Relaxed structures from a DFT study of an O vacancy holding one H in amorphous In-Ga-Zn oxide (In:Ga:Zn = 1:3:6)

They can include metastable forms and reference structures, such as a clean host or a free molecule. Learned potentials proposed many of the starting structures, and made any amorphous part.

A periodic cell (Ga21HIn7O83Zn42, charge +1), relaxed in HSE06:
154
Lattice="12.4726 0 0 0 12.4726 0 0 0 12.4726" pbc="T T T"
O 2.626 6.018 0.094
Zn 5.905 3.975 0.249
Ga 10.213 6.3 0.167
O 6.835 8.55 0.231
Ga 2.34 9.435 0.223
O 5.59 11.518 0.242
Zn 9.514 11.909 0.233
Zn 11.85 8.91 0.425
O 8.034 0.753 0.57
O 11.507 10.879 0.582
O 3.372 0.799 0.813
O 10.849 2.748 0.835
Ga 8.635 9.149 0.826
O 1.302 3.349 1.238
O 4.412 3.528 1.311
Zn 2.851 4.637 1.358
O 7.44 3.74 1.519
Zn 11.979 1.048 1.559
In 11.967 4.47 1.644
In 8.965 2.299 1.65
Zn 6.818 12.144 1.666
O 10.159 5.582 1.819
Ga 4.293 1.89 2.013
Zn 6.29 7.772 2.011
O 1.944 9.878 1.963
O 9.082 10.538 2.027
O 10.226 0.521 2.191
O 11.346 8.794 2.302
Ga 10.934 10.6 2.339
Zn 2.176 11.782 2.303
O 8.197 8.082 2.405
O 5.91 1.216 2.52
O 5.663 6.025 2.591
O 0.969 0.693 2.729
O 0.42 6.276 2.666
O 4.808 8.63 2.932
Ga 6.842 4.695 2.953
Zn 9.189 6.578 3.128
O 6.578 10.912 3.115
O 2.686 4.435 3.321
In 1.393 2.643 3.378
O 11.967 3.57 3.538
Ga 12.013 7.64 3.485
Zn 2.312 8.867 3.505
O 3.461 1.933 3.667
Zn 8.125 9.851 3.652
Ga 4.995 10.26 3.654
O 3.495 11.272 3.719
O 8.403 1.973 3.866
Zn 4.604 6.936 3.925
Zn 1.779 5.919 3.983
Ga 6.559 1.875 4.091
O 11.106 11.053 4.075
In 9.79 0.206 4.179
O 8.1 5.329 4.157
O 6.036 3.656 4.337
Zn 4.096 3.72 4.393
O 10.674 6.799 4.483
O 2.885 7.397 4.583
Zn 3.862 0.386 4.702
O 0.603 8.559 4.729
Zn 11.599 5.041 4.759
O 8.394 11.478 5.18
O 5.749 0.896 5.426
O 8.125 8.82 5.367
Zn 12.102 10.077 5.405
O 1.282 2.489 5.54
Zn 9.19 2.813 5.486
O 5.687 6.915 5.633
O 5.338 10.023 5.583
O 0.838 5.482 5.735
O 10.413 1.254 5.806
In 7.085 5.271 5.949
Zn 9.674 7.649 5.863
Zn 6.664 11.699 5.901
Ga 6.426 8.562 6.011
O 10.616 4.045 6.1
O 3.622 4.284 6.141
Zn 11.859 2.575 6.151
Zn 1.38 7.383 6.292
O 3.229 0.087 6.54
Zn 1.375 0.656 6.457
Ga 1.84 4.057 6.476
Zn 9.226 10.421 6.539
O 0.294 11.467 6.544
O 10.709 9.141 6.644
O 8.002 3.577 6.849
Zn 4.329 5.915 6.872
Zn 4.087 10.776 7.033
O 8.627 6.425 7.06
Zn 4.776 1.025 7.247
Zn 11.158 0.059 7.293
H 5.861 5.242 7.498
O 12.429 1.459 7.647
Zn 9.66 4.718 7.581
O 2.744 6.672 7.588
O 5.749 11.707 7.684
O 6.758 8.618 7.829
O 0.665 8.648 7.943
O 9.792 11.464 8.036
Zn 1.12 10.672 8.084
Zn 6.834 3.065 8.244
O 1.573 3.729 8.243
Ga 11.36 8.995 8.419
Ga 8.222 7.5 8.498
O 3.014 10.095 8.456
O 5.204 2.225 8.559
Zn 2.546 8.18 8.79
Zn 2.479 5.24 9.11
O 9.743 8.253 9.107
In 1.036 1.958 9.333
O 10.155 4.966 9.353
Ga 5.69 8.402 9.355
O 1.117 12.202 9.431
Ga 6.044 11.714 9.495
Zn 9.254 12.154 9.683
O 7.233 4.101 9.776
O 4.116 4.526 9.828
O 6.994 7.091 9.821
O 4.17 7.56 9.811
O 7.466 0.273 9.883
Zn 5.794 5.388 9.94
Zn 11.976 4.851 10.017
O 0.995 6.078 10.015
O 11.57 9.982 9.995
Zn 2.819 11.38 10.041
Ga 4.316 2.73 10.103
O 5.958 9.979 10.241
O 4.461 12.335 10.248
O 12.041 2.967 10.371
Ga 8.887 4.314 10.51
O 2.685 2.075 10.641
Zn 9.867 9.349 10.729
O 10.479 0.222 11.046
O 9.162 2.648 11.186
In 12.446 11.594 11.191
Zn 7.499 1.58 11.315
Ga 10.979 2.022 11.52
O 5.521 2.125 11.529
O 8.776 5.685 11.732
O 1.961 10.907 11.699
Ga 1.058 6.485 11.797
Zn 7.276 6.84 11.799
Zn 4.12 6.9 11.774
O 8.7 10.353 11.811
O 5.703 5.744 11.933
Ga 4.635 0.461 11.971
Ga 5.586 9.815 12.076
O 0.177 1.003 12.173
O 11.9 5.627 12.191
O 0.98 8.279 12.152
Zn 1.841 1.975 12.427
O 10.037 8.125 12.407
O 4.053 8.833 12.36

A periodic cell (Ga21HIn7O83Zn42, charge +1), relaxed in r2SCAN:
154
Lattice="12.4726 0 0 0 12.4726 0 0 0 12.4726" pbc="T T T"
Zn 5.924 3.964 0.121
O 2.656 5.921 0.137
O 6.875 8.631 0.091
O 4.125 8.781 0.073
O 5.652 11.511 0.077
Ga 10.231 6.245 0.157
Ga 2.402 9.395 0.283
Zn 9.598 11.912 0.323
O 8.059 0.718 0.516
Zn 11.96 8.881 0.545
O 3.493 0.912 0.715
Ga 8.669 9.152 0.723
O 11.618 10.859 0.669
O 10.838 2.713 0.792
O 1.354 3.312 1.287
O 4.543 3.604 1.382
O 7.464 3.712 1.392
Zn 2.905 4.611 1.452
Zn 11.995 1.021 1.558
In 11.994 4.408 1.646
Zn 6.807 12.114 1.575
In 8.962 2.261 1.658
O 10.191 5.525 1.804
Zn 6.245 7.846 1.877
Ga 4.354 1.922 2.003
O 9.107 10.504 1.982
O 1.912 9.736 2.052
O 10.229 0.508 2.221
O 8.196 7.997 2.173
O 11.329 8.751 2.375
Ga 10.954 10.565 2.38
O 5.959 1.19 2.494
O 5.744 6.067 2.543
Zn 2.003 11.607 2.499
O 0.493 6.259 2.666
O 0.973 0.651 2.768
Ga 6.839 4.646 2.82
O 4.767 8.594 2.942
Zn 9.195 6.605 3.046
O 6.586 10.86 2.997
In 1.425 2.609 3.424
O 2.699 4.426 3.394
O 11.957 3.498 3.544
Ga 12.051 7.586 3.517
Zn 2.445 8.747 3.584
Zn 8.078 9.735 3.558
Ga 5.021 10.241 3.636
O 3.517 1.948 3.674
O 3.493 11.23 3.753
O 8.411 1.92 3.889
Zn 4.748 6.887 3.913
O 8.203 5.21 3.966
Ga 6.557 1.87 4.083
Zn 1.786 5.911 4.068
O 11.213 11.102 4.071
In 9.77 0.135 4.238
O 6.041 3.669 4.273
Zn 4.114 3.752 4.498
O 10.671 6.747 4.458
Zn 3.875 0.38 4.69
Zn 11.541 4.976 4.732
O 3.054 7.277 4.7
O 0.649 8.502 4.782
O 7.91 8.388 4.926
O 8.408 11.296 5.21
O 5.761 0.886 5.417
Zn 12.076 10.048 5.42
Zn 9.161 2.782 5.497
O 5.399 10.019 5.531
O 1.297 2.499 5.597
In 7.22 5.388 5.736
O 0.747 5.478 5.743
Zn 9.591 7.723 5.721
O 10.34 1.177 5.925
O 5.708 6.834 5.857
Zn 6.676 11.683 5.868
O 10.583 3.987 6.107
Ga 6.485 8.582 6.119
Zn 11.839 2.531 6.206
O 3.605 4.515 6.183
Zn 1.03 7.407 6.441
O 3.238 0.065 6.525
Zn 1.385 0.627 6.494
Ga 1.83 4.105 6.513
Zn 3.869 6.463 6.523
O 10.605 9.172 6.523
O 0.309 11.42 6.587
O 7.917 3.69 6.741
Zn 9.005 10.355 6.78
O 8.634 6.471 7.04
Zn 4.119 10.736 6.952
Zn 4.787 0.972 7.289
Zn 11.164 12.463 7.367
Zn 9.659 4.813 7.542
O 7.569 9.156 7.538
O 5.761 11.715 7.634
O 12.428 1.416 7.678
O 2.398 6.732 7.671
O 0.47 8.741 7.965
Zn 6.782 3.188 8.146
Zn 1.196 10.666 8.13
O 1.558 3.76 8.284
O 10.074 11.138 8.253
Ga 8.352 7.715 8.411
Ga 11.186 9.37 8.368
O 5.204 2.307 8.476
O 3.085 10.137 8.488
Ga 4.375 8.636 8.75
Zn 2.54 5.266 9.086
Zn 1.646 7.831 9.241
O 9.916 8.211 9.154
O 10.218 4.962 9.306
In 1.077 1.945 9.352
Ga 6.049 11.532 9.442
O 7.293 4.403 9.511
O 1.2 12.212 9.472
O 7.019 7.351 9.712
O 4.204 4.62 9.751
H 6.57 8.239 9.774
O 7.522 0.026 9.881
Zn 5.822 5.573 9.888
Ga 4.362 2.808 10.047
Zn 12 4.826 9.996
O 5.691 9.768 10.04
Zn 9.266 11.714 9.963
O 0.988 6.103 10.063
O 3.441 7.694 10.055
O 11.765 9.968 10.117
Zn 2.886 11.383 10.103
O 4.52 12.386 10.152
O 12.068 2.958 10.381
Ga 8.89 4.349 10.414
O 2.748 2.168 10.632
Zn 10.15 9.168 10.822
O 10.514 0.207 11.114
O 9.129 2.659 11.05
Zn 7.582 1.454 11.205
In 0.055 11.599 11.262
O 5.632 2.205 11.42
Ga 10.956 2.016 11.482
O 8.788 5.725 11.652
O 8.9 10.365 11.682
Zn 4.066 6.909 11.763
Zn 7.312 6.896 11.767
O 2.063 10.893 11.778
Ga 4.722 0.516 11.876
O 5.724 5.809 11.867
Ga 1.082 6.418 11.901
Ga 5.53 9.787 11.908
O 0.25 1.013 12.2
O 11.922 5.552 12.189
O 1.033 8.235 12.178
Zn 1.914 1.974 12.435
O 10.144 8.086 12.457

A periodic cell (Ga21HIn7O83Zn42, charge +1), relaxed in HSE06:
154
Lattice="12.4726 0 0 0 12.4726 0 0 0 12.4726" pbc="T T T"
Zn 5.926 3.964 0.133
O 2.652 5.932 0.145
O 6.888 8.625 0.09
O 4.127 8.794 0.055
O 5.657 11.506 0.081
Ga 10.241 6.244 0.153
Ga 2.406 9.398 0.277
Zn 9.597 11.901 0.319
O 8.067 0.716 0.525
Zn 11.975 8.893 0.571
O 3.498 0.912 0.706
Ga 8.681 9.148 0.725
O 11.613 10.867 0.681
O 10.82 2.708 0.795
O 1.34 3.308 1.278
O 4.53 3.595 1.367
O 7.467 3.699 1.41
Zn 2.893 4.599 1.442
Zn 11.989 1.012 1.567
In 11.988 4.399 1.642
Zn 6.797 12.117 1.581
In 8.959 2.247 1.665
O 10.197 5.522 1.794
Zn 6.265 7.833 1.872
Ga 4.346 1.922 1.997
O 1.927 9.742 2.045
O 9.106 10.501 1.979
O 10.222 0.514 2.246
O 8.209 8.005 2.181
O 11.342 8.767 2.395
Ga 10.942 10.572 2.388
O 5.948 1.196 2.488
O 5.752 6.061 2.538
Zn 2.02 11.616 2.494
O 0.477 6.258 2.685
O 0.976 0.656 2.768
Ga 6.833 4.639 2.829
O 4.803 8.604 2.934
Zn 9.199 6.593 3.039
O 6.59 10.888 3.032
In 1.417 2.61 3.416
O 2.685 4.411 3.387
O 11.964 3.506 3.533
Ga 12.043 7.586 3.529
Zn 2.418 8.751 3.589
Zn 8.067 9.733 3.559
Ga 5.027 10.242 3.64
O 3.506 1.94 3.661
O 3.502 11.228 3.75
O 8.404 1.917 3.894
Zn 4.769 6.912 3.907
O 8.186 5.22 3.97
Ga 6.553 1.871 4.071
Zn 1.785 5.898 4.066
O 11.201 11.108 4.076
In 9.766 0.138 4.251
O 6.029 3.658 4.257
Zn 4.102 3.738 4.49
O 10.66 6.755 4.462
Zn 3.88 0.379 4.685
Zn 11.539 4.977 4.73
O 3.056 7.271 4.672
O 0.646 8.503 4.786
O 7.891 8.4 4.945
O 8.415 11.314 5.229
O 5.763 0.887 5.404
Zn 12.071 10.056 5.425
Zn 9.149 2.781 5.51
O 5.392 10.022 5.534
O 1.282 2.503 5.587
In 7.238 5.42 5.74
O 0.743 5.478 5.744
Zn 9.579 7.739 5.718
Zn 6.666 11.678 5.848
O 10.333 1.179 5.929
O 5.712 6.828 5.852
O 10.579 3.988 6.104
Ga 6.465 8.587 6.143
Zn 11.83 2.527 6.209
O 3.588 4.506 6.169
O 3.241 0.08 6.521
Zn 1.386 0.629 6.489
Ga 1.818 4.1 6.507
Zn 3.852 6.453 6.491
Zn 1.015 7.403 6.452
O 10.605 9.174 6.53
O 0.314 11.42 6.595
O 7.896 3.712 6.726
Zn 9.007 10.358 6.788
O 8.636 6.482 7.048
Zn 4.116 10.754 6.962
Zn 4.808 0.974 7.273
Zn 11.173 12.465 7.367
Zn 9.665 4.827 7.536
O 7.574 9.159 7.539
O 5.766 11.72 7.636
O 12.436 1.419 7.679
O 2.399 6.727 7.664
O 0.46 8.739 7.976
Zn 1.192 10.662 8.144
Zn 6.787 3.197 8.152
O 1.549 3.756 8.275
O 10.081 11.14 8.255
Ga 8.351 7.727 8.414
Ga 11.181 9.372 8.373
O 5.214 2.302 8.475
O 3.083 10.136 8.493
Ga 4.388 8.631 8.736
Zn 2.543 5.255 9.078
Zn 1.659 7.816 9.234
O 9.914 8.216 9.155
O 10.231 4.945 9.299
In 1.07 1.947 9.35
Ga 6.048 11.533 9.443
O 7.309 4.416 9.503
O 1.189 12.22 9.481
O 4.205 4.596 9.743
O 7.017 7.364 9.704
H 6.569 8.248 9.768
O 7.522 0.019 9.886
Zn 5.817 5.553 9.892
Ga 4.361 2.788 10.041
Zn 12.01 4.814 9.997
O 3.463 7.681 10.037
O 5.708 9.774 10.045
Zn 9.269 11.713 9.963
O 0.996 6.097 10.071
O 11.76 9.984 10.117
Zn 2.878 11.391 10.103
O 4.522 12.376 10.164
O 12.074 2.946 10.393
Ga 8.901 4.352 10.409
O 2.74 2.163 10.614
Zn 10.17 9.152 10.832
O 9.133 2.662 11.038
O 10.511 0.21 11.119
Zn 7.595 1.446 11.209
In 0.051 11.602 11.265
O 5.63 2.196 11.417
Ga 10.952 2.013 11.488
O 8.806 5.731 11.641
Zn 7.316 6.894 11.738
O 8.912 10.349 11.682
Zn 4.062 6.913 11.766
O 2.048 10.886 11.772
Ga 4.734 0.511 11.88
O 5.73 5.809 11.857
Ga 1.085 6.422 11.902
Ga 5.546 9.784 11.905
O 0.239 1.004 12.208
O 11.932 5.554 12.198
O 1.035 8.233 12.192
Zn 1.906 1.963 12.426
O 10.16 8.083 12.471
